Relaxed surfaces of InMg2Pt3 (P4/mmm)

Miller indices refer to the conventional cell with roughly a = 3.1 Å, c = 10.1 Å. A slab's termination, or an adsorbate's site, needn't be the most stable one. Unless it was free, the lattice is the bulk crystal's, which may come from another functional.

A (001) slab (2 In, 4 Mg and 6 Pt atoms), relaxed in r2SCAN+rVV10:
12
Lattice="4.2007 0 0 0 4.2007 0 0 0 25.2166" pbc="T T F"
In 0 0 7.399
Pt 2.1 0 9.143
Pt 0 2.1 9.143
Mg 2.1 2.1 10.822
Mg 0 0 10.882
Pt 2.1 0 12.608
Pt 0 2.1 12.608
Mg 2.1 2.1 14.334
Mg 0 0 14.395
Pt 2.1 0 16.074
Pt 0 2.1 16.074
In 2.1 2.1 17.818
